Relaxed structures: Pmn21 TaIrTe4(001) on C2/m CuAl(001)

3 cells of TaIrTe4(001) on 6 of CuAl(001), with [100] along [100]; the film is strained by +4.2% and −2.8% in the plane and −0.9% along its normal. The learned potential PET-MAD placed the film on the substrate, for up to three pairs of terminations. DFT then relaxed up to 6 Å on each side of the interface, with the rest of the substrate held and the rest of the film rigid, and the same atoms of each slab alone.

The interface (90 Al, 90 Cu, 12 Ir, 12 Ta and 48 Te atoms), relaxed in r2SCAN+rVV10:
252
Lattice="0 11.932 0 -12.1865 0 0 0 0 40.96" pbc="T T F"
Cu -8.132 0.29 6.604
Cu -4.069 0.29 6.604
Cu -0.007 0.29 6.604
Al -10.162 1.685 6.598
Al -6.1 1.685 6.598
Al -2.038 1.685 6.598
Cu -10.163 6.256 6.604
Cu -6.101 6.256 6.604
Cu -2.038 6.256 6.604
Al -8.131 7.652 6.598
Al -4.069 7.652 6.598
Al -0.007 7.652 6.598
Al -8.13 4.882 6.743
Al -4.068 4.882 6.743
Al -0.006 4.882 6.743
Al -10.161 10.848 6.743
Al -6.099 10.848 6.743
Al -2.037 10.848 6.743
Cu -8.129 2.494 7.748
Cu -4.067 2.494 7.748
Cu -0.005 2.494 7.748
Cu -10.16 8.46 7.748
Cu -6.098 8.46 7.748
Cu -2.036 8.46 7.748
Cu -10.16 4.038 7.795
Cu -6.098 4.038 7.795
Cu -2.036 4.038 7.795
Cu -8.129 10.004 7.795
Cu -4.067 10.004 7.795
Cu -0.005 10.004 7.795
Al -8.125 0.186 9.091
Al -4.062 0.186 9.091
Al 0 0.186 9.091
Al -10.156 6.152 9.091
Al -6.093 6.152 9.091
Al -2.031 6.152 9.091
Al -10.157 2.207 9.336
Al -6.095 2.207 9.336
Al -2.032 2.207 9.336
Al -8.126 8.173 9.336
Al -4.064 8.173 9.336
Al -0.001 8.173 9.336
Al -8.128 4.18 9.581
Al -4.066 4.18 9.581
Al -0.004 4.18 9.581
Al -10.159 10.146 9.581
Al -6.097 10.146 9.581
Al -2.035 10.146 9.581
Cu -10.157 0.324 10.796
Cu -6.095 0.324 10.796
Cu -2.033 0.324 10.796
Cu -8.126 1.933 10.83
Cu -4.064 1.933 10.83
Cu -0.001 1.933 10.83
Cu -8.126 6.29 10.796
Cu -4.064 6.29 10.796
Cu -0.002 6.29 10.796
Cu -10.157 7.899 10.83
Cu -6.095 7.899 10.83
Cu -2.033 7.899 10.83
Al -10.155 2.684 12.137
Al -6.093 2.684 12.137
Al -2.031 2.684 12.137
Cu -8.124 4.128 12.111
Cu -4.062 4.128 12.111
Cu 0 4.128 12.111
Al -10.155 5.571 12.085
Al -6.093 5.571 12.085
Al -2.031 5.571 12.085
Al -8.124 8.65 12.137
Al -4.062 8.65 12.137
Al 0 8.65 12.137
Cu -10.155 10.094 12.111
Cu -6.093 10.094 12.111
Cu -2.031 10.094 12.111
Al -8.124 11.537 12.085
Al -4.062 11.537 12.085
Al 0 11.537 12.085
Cu -10.155 0.349 13.389
Cu -6.093 0.349 13.389
Cu -2.031 0.349 13.389
Cu -8.124 6.315 13.389
Cu -4.062 6.315 13.389
Cu 0 6.315 13.389
Cu -8.124 1.987 13.457
Cu -4.062 1.987 13.457
Cu 0 1.987 13.457
Cu -10.155 7.953 13.457
Cu -6.093 7.953 13.457
Cu -2.031 7.953 13.457
Al -8.124 4.069 14.701
Al -4.062 4.069 14.701
Al 0 4.069 14.701
Al -10.155 10.035 14.701
Al -6.093 10.035 14.701
Al -2.031 10.035 14.701
Al -8.124 0.113 14.916
Al -4.062 0.113 14.916
Al 0 0.113 14.916
Al -10.155 6.079 14.916
Al -6.093 6.079 14.916
Al -2.031 6.079 14.916
Al -10.155 2.123 15.132
Al -6.093 2.123 15.132
Al -2.031 2.123 15.132
Al -8.124 8.088 15.132
Al -4.062 8.088 15.132
Al 0 8.088 15.132
Cu -10.155 4.204 16.376
Cu -6.093 4.204 16.376
Cu -2.031 4.204 16.376
Cu -8.124 5.842 16.443
Cu -4.062 5.842 16.443
Cu 0 5.842 16.443
Cu -8.124 10.17 16.376
Cu -4.062 10.17 16.376
Cu 0 10.17 16.376
Cu -10.155 11.808 16.443
Cu -6.093 11.808 16.443
Cu -2.031 11.808 16.443
Cu -10.151 2.053 17.715
Al -8.118 3.501 17.714
Al -0.008 3.507 17.719
Al -10.152 6.584 17.745
Cu -8.118 8.018 17.713
Cu -0.007 8.033 17.727
Al -10.154 9.461 17.703
Al -6.086 9.475 17.718
Al -8.116 0.621 17.753
Al -4.07 0.605 17.764
Al -0.002 0.61 17.759
Cu -6.088 2.064 17.751
Cu -2.043 2.075 17.75
Al -4.067 3.52 17.756
Al -6.09 6.574 17.767
Al -2.039 6.589 17.778
Cu -4.064 8.031 17.759
Al -2.037 9.492 17.757
Cu -8.117 10.191 18.941
Cu -10.154 4.206 18.96
Cu -6.098 4.229 19.007
Cu -2.04 4.265 18.993
Cu -8.124 5.835 18.997
Cu -12.177 5.867 18.994
Cu -4.072 5.867 19.048
Cu -12.174 10.187 19.02
Cu -10.136 11.795 18.979
Cu -6.108 11.828 19.03
Cu -2.041 11.846 18.999
Cu -4.078 10.181 19.053
Al -10.125 1.907 20.303
Al -8.108 7.902 20.317
Al -0.036 7.898 20.329
Al -6.125 1.97 20.388
Al -2.05 1.982 20.368
Al -4.038 7.879 20.419
Al -8.116 4.079 20.625
Al -0.026 4.145 20.589
Al -6.155 10.047 20.624
Al -10.073 10.066 20.595
Al -4.09 0.078 20.715
Al -0.008 0.072 20.678
Al -4.079 4.218 20.739
Al -10.121 5.99 20.655
Al -2.034 10.152 20.657
Al -6.137 6.009 20.756
Al -2.01 6.029 20.799
Al -8.11 11.916 20.778
Cu -0.026 2.151 21.803
Cu -10.185 8.059 21.849
Cu -12.155 9.787 21.81
Cu -8.149 2.078 21.95
Cu -4.057 2.175 21.855
Cu -10.155 3.77 21.858
Cu -4.087 9.772 21.862
Cu -1.996 3.815 22.024
Cu -6.096 8.083 22.008
Cu -1.978 8.177 21.981
Cu -8.134 9.65 22.027
Cu -6.174 3.81 22.076
Te -11.027 6.264 23.783
Te -10.98 2.302 23.989
Te -4.632 6.371 24.024
Te -10.993 10.292 24.004
Te -4.664 2.299 24.239
Te -4.632 10.302 24.218
Te -7.742 8.391 24.424
Te -7.833 0.506 24.479
Te -7.677 4.344 24.496
Te -1.763 4.275 24.637
Te -1.756 8.291 24.625
Te -1.748 0.343 24.707
Ta -10.372 4.393 25.738
Ta -10.41 8.191 25.726
Ta -10.403 0.367 25.85
Ir -4.082 0.326 26.037
Ir -0.555 2.325 26.047
Ir -4.076 4.313 25.957
Ir -0.544 6.305 25.95
Ir -4.083 8.288 25.95
Ir -0.563 10.284 26.029
Ta -6.309 6.315 26.068
Ta -6.458 10.368 26.086
Ta -6.425 2.34 26.177
Te -8.921 6.324 27.224
Te -9.033 2.389 27.329
Te -2.892 6.302 27.27
Te -9.038 10.256 27.255
Te -2.894 2.337 27.353
Te -2.89 10.249 27.351
Te -12.1 4.363 27.749
Te -12.111 8.248 27.75
Te -12.158 0.329 27.832
Te -5.899 8.356 27.919
Te -5.914 0.352 28.01
Te -5.853 4.37 27.98
Te -8.639 0.332 30.65
Te -2.741 0.336 30.686
Te -8.639 4.309 30.65
Te -2.741 4.313 30.686
Te -8.639 8.287 30.65
Te -2.741 8.291 30.686
Te -11.735 2.319 31.128
Te -11.735 6.296 31.128
Te -11.735 10.273 31.128
Te -5.678 2.326 31.297
Te -5.678 6.303 31.297
Te -5.678 10.281 31.297
Ta -9.197 2.32 32.495
Ir -3.306 2.321 32.497
Ta -9.197 6.297 32.495
Ir -3.306 6.299 32.497
Ta -9.197 10.274 32.495
Ir -3.306 10.276 32.497
Ta -0.96 0.333 32.643
Ta -0.96 4.31 32.643
Ta -0.96 8.288 32.643
Ir -6.844 0.337 32.661
Ir -6.844 4.314 32.661
Ir -6.844 8.291 32.661
Te -4.47 0.337 33.894
Te -4.47 4.314 33.894
Te -4.47 8.292 33.894
Te -10.603 0.338 34.028
Te -10.603 4.315 34.028
Te -10.603 8.292 34.028
Te -7.436 2.329 34.464
Te -1.514 2.321 34.493
Te -7.436 6.306 34.464
Te -1.514 6.299 34.493
Te -7.436 10.283 34.464
Te -1.514 10.276 34.493

The strained slab of Pmn21 TaIrTe4(001) alone (12 Ir, 12 Ta and 48 Te atoms), relaxed in r2SCAN+rVV10:
72
Lattice="0 11.932 0 -12.1865 0 0 0 0 24" pbc="T T F"
Te -10.976 2.291 6.706
Te -10.975 6.269 6.708
Te -10.976 10.247 6.706
Te -4.665 2.294 6.886
Te -4.665 6.271 6.886
Te -4.665 10.248 6.886
Te -7.825 0.304 7.287
Te -7.826 4.281 7.288
Te -7.825 8.258 7.289
Te -1.726 0.304 7.393
Te -1.726 4.282 7.393
Te -1.725 8.259 7.393
Ta -10.419 0.303 8.577
Ta -10.42 4.278 8.577
Ta -10.42 8.26 8.577
Ir -4.074 0.304 8.677
Ir -0.546 2.292 8.747
Ir -4.074 4.281 8.676
Ir -0.546 6.269 8.747
Ir -4.074 8.259 8.676
Ir -0.546 10.247 8.747
Ta -6.427 2.292 8.846
Ta -6.425 6.269 8.846
Ta -6.426 10.249 8.846
Te -2.893 2.293 10.03
Te -2.894 6.271 10.029
Te -2.894 10.248 10.029
Te -9.011 2.291 10.095
Te -9.012 6.269 10.092
Te -9.011 10.246 10.095
Te -12.168 0.304 10.554
Te -12.168 4.281 10.555
Te -12.168 8.258 10.555
Te -5.86 0.304 10.698
Te -5.861 4.28 10.698
Te -5.861 8.259 10.697
Te -8.699 0.305 13.359
Te -2.801 0.309 13.395
Te -8.699 4.282 13.359
Te -2.801 4.286 13.395
Te -8.699 8.259 13.359
Te -2.801 8.264 13.395
Te -11.795 2.292 13.837
Te -11.795 6.269 13.837
Te -11.795 10.246 13.837
Te -5.739 2.299 14.006
Te -5.739 6.276 14.006
Te -5.739 10.253 14.006
Ta -9.257 2.292 15.204
Ir -3.366 2.294 15.206
Ta -9.257 6.27 15.204
Ir -3.366 6.272 15.206
Ta -9.257 10.247 15.204
Ir -3.366 10.249 15.206
Ir -6.904 0.309 15.37
Ta -1.02 0.306 15.352
Ir -6.904 4.287 15.37
Ta -1.02 4.283 15.352
Ir -6.904 8.264 15.37
Ta -1.02 8.261 15.352
Te -4.53 0.31 16.603
Te -4.53 4.287 16.603
Te -4.53 8.264 16.603
Te -10.663 0.311 16.737
Te -10.663 4.288 16.737
Te -10.663 8.265 16.737
Te -7.496 2.301 17.173
Te -1.574 2.294 17.202
Te -7.496 6.279 17.173
Te -1.574 6.271 17.202
Te -1.574 10.249 17.202
Te -7.496 10.256 17.173

The interface (90 Al, 90 Cu, 12 Ir, 12 Ta and 48 Te atoms), relaxed in r2SCAN+rVV10:
252
Lattice="0 11.932 0 -12.1865 0 0 0 0 40.96" pbc="T T F"
Al -8.127 0.045 6.621
Al -4.065 0.045 6.621
Al -0.003 0.045 6.621
Al -10.161 2.29 6.63
Al -6.099 2.29 6.63
Al -2.037 2.29 6.63
Al -10.158 6.011 6.621
Al -6.096 6.011 6.621
Al -2.034 6.011 6.621
Al -8.13 8.256 6.63
Al -4.068 8.256 6.63
Al -0.006 8.256 6.63
Al -8.131 4.137 6.986
Al -4.069 4.137 6.986
Al -0.007 4.137 6.986
Al -10.162 10.103 6.986
Al -6.1 10.103 6.986
Al -2.038 10.103 6.986
Cu -10.157 0.354 8.185
Cu -6.095 0.354 8.185
Cu -2.033 0.354 8.185
Cu -8.127 1.963 8.222
Cu -4.065 1.963 8.222
Cu -0.003 1.963 8.222
Cu -8.126 6.32 8.185
Cu -4.064 6.32 8.185
Cu -0.002 6.32 8.185
Cu -10.158 7.929 8.222
Cu -6.096 7.929 8.222
Cu -2.034 7.929 8.222
Al -10.158 2.708 9.532
Al -6.096 2.708 9.532
Al -2.033 2.708 9.532
Al -10.157 5.584 9.496
Al -6.095 5.584 9.496
Al -2.033 5.584 9.496
Al -8.127 8.674 9.532
Al -4.064 8.674 9.532
Al -0.002 8.674 9.532
Al -8.126 11.55 9.496
Al -4.064 11.55 9.496
Al -0.002 11.55 9.496
Cu -8.129 4.15 9.562
Cu -4.066 4.15 9.562
Cu -0.004 4.15 9.562
Cu -10.16 10.116 9.562
Cu -6.097 10.116 9.562
Cu -2.035 10.116 9.562
Cu -10.157 0.366 10.821
Cu -6.095 0.366 10.821
Cu -2.033 0.366 10.821
Cu -8.126 1.979 10.845
Cu -4.064 1.979 10.845
Cu -0.002 1.979 10.845
Cu -8.126 6.332 10.821
Cu -4.064 6.332 10.821
Cu -0.002 6.332 10.821
Cu -10.157 7.945 10.845
Cu -6.095 7.945 10.845
Cu -2.033 7.945 10.845
Al -8.124 4.069 12.092
Al -4.062 4.069 12.092
Al 0 4.069 12.092
Al -10.155 10.035 12.092
Al -6.093 10.035 12.092
Al -2.031 10.035 12.092
Al -8.124 0.113 12.308
Al -4.062 0.113 12.308
Al 0 0.113 12.308
Al -10.155 6.079 12.308
Al -6.093 6.079 12.308
Al -2.031 6.079 12.308
Al -10.155 2.123 12.523
Al -6.093 2.123 12.523
Al -2.031 2.123 12.523
Al -8.124 8.088 12.523
Al -4.062 8.088 12.523
Al 0 8.088 12.523
Cu -10.155 4.204 13.767
Cu -6.093 4.204 13.767
Cu -2.031 4.204 13.767
Cu -8.124 5.842 13.835
Cu -4.062 5.842 13.835
Cu 0 5.842 13.835
Cu -8.124 10.17 13.767
Cu -4.062 10.17 13.767
Cu 0 10.17 13.767
Cu -10.155 11.808 13.835
Cu -6.093 11.808 13.835
Cu -2.031 11.808 13.835
Al -8.124 0.62 15.139
Al -4.062 0.62 15.139
Al 0 0.62 15.139
Cu -10.155 2.064 15.113
Cu -6.093 2.064 15.113
Cu -2.031 2.064 15.113
Al -8.124 3.508 15.087
Al -4.062 3.508 15.087
Al 0 3.508 15.087
Al -10.155 6.586 15.139
Al -6.093 6.586 15.139
Al -2.031 6.586 15.139
Cu -8.124 8.03 15.113
Cu -4.062 8.03 15.113
Cu 0 8.03 15.113
Al -10.155 9.474 15.087
Al -6.093 9.474 15.087
Al -2.031 9.474 15.087
Cu -10.155 4.252 16.391
Cu -6.093 4.252 16.391
Cu -2.031 4.252 16.391
Cu -8.124 10.218 16.391
Cu -4.062 10.218 16.391
Cu 0 10.218 16.391
Cu -8.124 5.889 16.458
Cu -4.062 5.889 16.458
Cu 0 5.889 16.458
Cu -10.155 11.855 16.458
Cu -6.093 11.855 16.458
Cu -2.031 11.855 16.458
Al -10.163 1.977 17.733
Al -6.107 1.992 17.701
Al -2.024 1.996 17.712
Al -8.134 7.957 17.716
Al -4.047 7.972 17.703
Al 0 7.969 17.719
Al -4.052 4.029 17.914
Al 0 4.028 17.944
Al -6.102 9.993 17.93
Al -2.025 10.003 17.938
Al -8.13 4.04 17.956
Al -10.166 10.015 17.967
Al -8.114 0.05 18.143
Al -4.061 0.056 18.122
Al -0.015 0.055 18.149
Al -10.168 6.02 18.118
Al -6.085 6.032 18.097
Al -2.033 6.028 18.141
Cu -12.181 2.141 19.428
Cu -8.147 2.132 19.404
Cu -4.073 2.144 19.354
Cu -10.16 3.774 19.402
Cu -6.093 3.782 19.378
Cu -2.023 3.784 19.418
Cu -10.159 8.086 19.369
Cu -6.094 8.095 19.355
Cu -2.008 8.12 19.383
Cu -8.14 9.726 19.428
Cu -4.068 9.754 19.421
Cu -12.184 9.735 19.474
Cu -6.097 5.944 20.64
Cu -4.056 0.008 20.674
Al -6.121 1.384 20.675
Al -2.023 1.448 20.732
Al -4.044 4.588 20.682
Cu -10.168 5.928 20.67
Cu -2.012 5.985 20.72
Al -4.033 7.398 20.66
Al -0.003 7.392 20.75
Al -6.122 10.506 20.737
Al -2.034 10.536 20.742
Cu -8.141 11.891 20.692
Cu -0.008 11.914 20.71
Al -10.163 1.378 20.814
Al -8.135 4.53 20.824
Al -0.01 4.523 20.791
Al -8.134 7.356 20.752
Al -10.152 10.486 20.84
Cu -4.044 2.298 21.808
Cu -6.108 3.668 21.817
Cu -10.167 8.225 21.846
Cu -6.092 8.2 21.806
Cu -10.157 3.621 21.854
Cu -2.041 8.292 21.932
Cu -4.087 9.7 21.933
Cu -8.091 2.193 21.979
Cu -0.063 2.213 22.03
Cu -2.049 3.771 21.991
Cu -8.09 9.617 21.988
Cu -0.015 9.701 22.056
Te -4.842 7.571 23.914
Te -4.8 11.56 23.873
Te -4.797 3.583 23.977
Te -10.662 11.528 24.053
Te -10.696 3.61 24.236
Te -10.657 7.532 24.182
Te -1.588 9.417 24.434
Te -1.554 1.594 24.483
Te -1.679 5.455 24.482
Te -7.798 1.641 24.604
Te -7.797 9.551 24.609
Te -7.79 5.572 24.698
Ta -4.242 9.563 25.749
Ta -4.217 1.555 25.787
Ta -4.256 5.584 25.796
Ir -10.113 1.6 25.946
Ir -10.121 9.564 25.926
Ir -6.581 11.537 25.92
Ir -6.593 3.591 26.025
Ir -10.127 5.583 26.042
Ir -6.582 7.56 26.005
Ta -0.266 7.458 26.09
Ta -0.193 11.523 26.052
Ta -0.282 3.6 26.166
Te -8.916 11.542 27.245
Te -2.789 11.51 27.232
Te -8.925 3.57 27.34
Te -2.886 3.565 27.32
Te -8.922 7.601 27.321
Te -2.859 7.559 27.27
Te -5.989 1.557 27.746
Te -5.98 9.587 27.735
Te -5.994 5.585 27.799
Te -11.902 1.544 27.95
Te -11.926 9.497 27.903
Te -11.938 5.554 28.031
Te -8.778 1.594 30.71
Te -2.49 1.59 30.674
Te -8.778 5.571 30.71
Te -2.49 5.567 30.674
Te -8.778 9.549 30.71
Te -2.49 9.545 30.674
Te -5.586 3.577 31.152
Te -5.586 7.554 31.152
Te -5.586 11.531 31.152
Te -11.716 3.584 31.321
Te -11.716 7.561 31.321
Te -11.716 11.539 31.321
Ir -9.344 3.58 32.521
Ta -3.048 3.578 32.519
Ir -9.344 7.557 32.521
Ta -3.048 7.555 32.519
Ir -9.344 11.534 32.521
Ta -3.048 11.532 32.519
Ta -6.997 1.591 32.667
Ir -0.695 1.595 32.685
Ta -6.997 5.569 32.667
Ir -0.695 5.572 32.685
Ta -6.997 9.546 32.667
Ir -0.695 9.549 32.685
Te -10.507 1.595 33.918
Te -10.507 5.572 33.918
Te -10.507 9.55 33.918
Te -4.454 1.596 34.053
Te -4.454 5.573 34.053
Te -4.454 9.551 34.053
Te -7.551 3.579 34.517
Te -1.286 3.587 34.489
Te -7.551 7.557 34.517
Te -1.286 7.564 34.489
Te -7.551 11.534 34.517
Te -1.286 11.541 34.489

The interface (90 Al, 90 Cu, 12 Ir, 12 Ta and 48 Te atoms), relaxed in r2SCAN+rVV10:
252
Lattice="0 11.932 0 -12.1865 0 0 0 0 43.2" pbc="T T F"
Cu -8.125 2.421 7.571
Cu -4.063 2.421 7.571
Cu -0.001 2.421 7.571
Cu -10.159 4.031 7.619
Cu -6.097 4.031 7.619
Cu -2.035 4.031 7.619
Cu -10.156 8.387 7.571
Cu -6.094 8.387 7.571
Cu -2.032 8.387 7.571
Cu -8.128 9.997 7.619
Cu -4.066 9.997 7.619
Cu -0.004 9.997 7.619
Al -8.127 0.181 8.697
Al -4.065 0.181 8.697
Al -0.003 0.181 8.697
Al -10.158 6.147 8.697
Al -6.096 6.147 8.697
Al -2.034 6.147 8.697
Al -10.157 2.011 8.769
Al -6.095 2.011 8.769
Al -2.033 2.011 8.769
Al -8.126 7.977 8.769
Al -4.064 7.977 8.769
Al -0.002 7.977 8.769
Al -8.13 4.26 9.107
Al -4.068 4.26 9.107
Al -0.006 4.26 9.107
Al -10.162 10.226 9.107
Al -6.099 10.226 9.107
Al -2.037 10.226 9.107
Cu -10.157 0.346 10.437
Cu -6.095 0.346 10.437
Cu -2.033 0.346 10.437
Cu -8.127 1.959 10.434
Cu -4.065 1.959 10.434
Cu -0.002 1.959 10.434
Cu -8.126 6.312 10.437
Cu -4.064 6.312 10.437
Cu -0.001 6.312 10.437
Cu -10.158 7.925 10.434
Cu -6.096 7.925 10.434
Cu -2.034 7.925 10.434
Al -10.156 2.704 11.71
Al -6.094 2.704 11.71
Al -2.032 2.704 11.71
Cu -8.127 4.131 11.7
Cu -4.065 4.131 11.7
Cu -0.003 4.131 11.7
Al -10.156 5.558 11.658
Al -6.094 5.558 11.658
Al -2.031 5.558 11.658
Al -8.125 8.67 11.71
Al -4.063 8.67 11.71
Al -0.001 8.67 11.71
Cu -10.158 10.097 11.7
Cu -6.096 10.097 11.7
Cu -2.034 10.097 11.7
Al -8.125 11.524 11.658
Al -4.063 11.524 11.658
Al 0 11.524 11.658
Cu -10.155 0.349 12.965
Cu -6.093 0.349 12.965
Cu -2.031 0.349 12.965
Cu -8.124 1.987 13.032
Cu -4.062 1.987 13.032
Cu 0 1.987 13.032
Cu -8.124 6.315 12.965
Cu -4.062 6.315 12.965
Cu 0 6.315 12.965
Cu -10.155 7.953 13.032
Cu -6.093 7.953 13.032
Cu -2.031 7.953 13.032
Al -8.124 4.069 14.276
Al -4.062 4.069 14.276
Al 0 4.069 14.276
Al -10.155 10.035 14.276
Al -6.093 10.035 14.276
Al -2.031 10.035 14.276
Al -8.124 0.113 14.492
Al -4.062 0.113 14.492
Al 0 0.113 14.492
Al -10.155 6.079 14.492
Al -6.093 6.079 14.492
Al -2.031 6.079 14.492
Al -10.155 2.123 14.707
Al -6.093 2.123 14.707
Al -2.031 2.123 14.707
Al -8.124 8.088 14.707
Al -4.062 8.088 14.707
Al 0 8.088 14.707
Cu -10.155 4.204 15.951
Cu -6.093 4.204 15.951
Cu -2.031 4.204 15.951
Cu -8.124 5.842 16.019
Cu -4.062 5.842 16.019
Cu 0 5.842 16.019
Cu -8.124 10.17 15.951
Cu -4.062 10.17 15.951
Cu 0 10.17 15.951
Cu -10.155 11.808 16.019
Cu -6.093 11.808 16.019
Cu -2.031 11.808 16.019
Al -8.124 0.62 17.322
Al -4.062 0.62 17.322
Al 0 0.62 17.322
Cu -10.155 2.064 17.297
Cu -6.093 2.064 17.297
Cu -2.031 2.064 17.297
Al -8.124 3.508 17.271
Al -4.062 3.508 17.271
Al 0 3.508 17.271
Al -10.155 6.586 17.322
Al -6.093 6.586 17.322
Al -2.031 6.586 17.322
Cu -8.124 8.03 17.297
Cu -4.062 8.03 17.297
Cu 0 8.03 17.297
Al -10.155 9.474 17.271
Al -6.093 9.474 17.271
Al -2.031 9.474 17.271
Cu -10.158 4.254 18.596
Cu -6.083 4.261 18.568
Cu -2.034 4.254 18.598
Cu -8.125 5.868 18.628
Cu -4.06 5.872 18.649
Cu 0 5.894 18.639
Cu -12.185 10.232 18.561
Cu -8.121 10.224 18.557
Cu -4.064 10.22 18.571
Cu -6.087 11.842 18.607
Cu -10.164 11.855 18.636
Cu -2.025 11.855 18.641
Al -8.094 7.992 19.801
Al -4.089 7.981 19.842
Al -10.176 2.009 19.877
Al -6.073 1.984 19.87
Al -2.018 2.006 19.891
Al -12.176 7.981 19.897
Al -8.109 3.945 20.067
Al -4.057 3.995 20.133
Al -0.005 4.021 20.109
Al -2.022 9.942 20.064
Al -10.159 9.956 20.071
Al -6.096 10.023 20.143
Al -4.041 0.041 20.312
Al -8.131 0.056 20.269
Al -10.115 6.028 20.343
Al -2.033 6.042 20.349
Al -0.009 0.05 20.379
Al -6.122 5.956 20.379
Cu -8.076 2.109 21.608
Cu -4.078 2.11 21.609
Cu -10.175 3.76 21.641
Cu -2.01 3.776 21.648
Cu -10.178 8.134 21.6
Cu -6.074 8.09 21.553
Cu -2.012 8.144 21.63
Cu -8.119 9.658 21.634
Cu -0.004 2.185 21.656
Cu -6.066 3.663 21.694
Cu -12.181 9.747 21.697
Cu -4.062 9.685 21.653
Al -8.087 7.236 22.513
Al -4.096 7.28 22.643
Cu -8.062 11.826 22.711
Al -10.118 1.404 22.755
Al -2.049 1.425 22.829
Al -8.124 4.429 22.767
Al -10.166 10.511 22.799
Al -2.003 10.519 22.801
Cu -4.077 11.846 22.791
Al -6.084 1.308 22.934
Cu -6.085 5.823 22.908
Cu -10.176 5.961 22.855
Cu -1.998 5.978 22.873
Al -12.177 7.492 22.91
Cu -12.184 0.046 22.969
Al -4.036 4.379 22.97
Al -12.185 4.513 22.964
Al -6.092 10.274 23.004
Te -3.108 2.853 25.129
Te -9.358 2.661 25.225
Te -9.342 6.568 25.286
Te -2.962 6.651 25.36
Te -9.259 10.608 25.368
Te -3.002 10.596 25.419
Te -6.189 0.836 25.794
Te -6.159 4.748 25.799
Te -6.161 8.727 25.752
Te -0.142 0.594 25.912
Te -0.096 4.572 25.938
Te -0.076 8.55 25.927
Ta -8.745 0.783 27.137
Ta -8.71 4.624 27.138
Ta -8.724 8.549 27.125
Ir -2.47 0.562 27.249
Ir -2.447 4.624 27.152
Ir -2.422 8.562 27.212
Ir -11.121 2.596 27.268
Ta -4.683 2.688 27.305
Ir -11.112 6.578 27.294
Ta -4.749 6.653 27.335
Ir -11.113 10.557 27.293
Ta -4.806 10.696 27.347
Te -1.32 2.595 28.504
Te -7.266 2.69 28.612
Te -7.306 6.635 28.624
Te -1.27 6.574 28.565
Te -1.257 10.533 28.595
Te -7.379 10.646 28.582
Te -10.54 0.638 29.076
Te -10.512 4.578 29.079
Te -10.504 8.57 29.083
Te -4.249 0.706 29.224
Te -4.192 4.685 29.192
Te -4.237 8.679 29.178
Te -6.944 0.66 31.966
Te -1.046 0.656 32.001
Te -6.944 4.637 31.966
Te -1.046 4.633 32.001
Te -6.944 8.614 31.966
Te -1.046 8.61 32.001
Te -10.04 2.65 32.443
Te -10.04 6.628 32.443
Te -10.04 10.605 32.443
Te -3.983 2.643 32.612
Te -3.983 6.62 32.612
Te -3.983 10.598 32.612
Ta -7.502 2.649 33.81
Ir -1.611 2.647 33.812
Ta -7.502 6.627 33.81
Ir -1.611 6.625 33.812
Ta -7.502 10.604 33.81
Ir -1.611 10.602 33.812
Ta -11.452 0.658 33.958
Ir -5.149 0.655 33.977
Ta -11.452 4.636 33.958
Ir -5.149 4.633 33.977
Ta -11.452 8.613 33.958
Ir -5.149 8.61 33.977
Te -2.775 0.655 35.209
Te -2.775 4.632 35.209
Te -2.775 8.609 35.209
Te -8.908 0.654 35.344
Te -8.908 4.631 35.344
Te -8.908 8.608 35.344
Te -12.005 2.648 35.809
Te -5.74 2.64 35.78
Te -12.005 6.625 35.809
Te -5.74 6.618 35.78
Te -12.005 10.602 35.809
Te -5.74 10.595 35.78
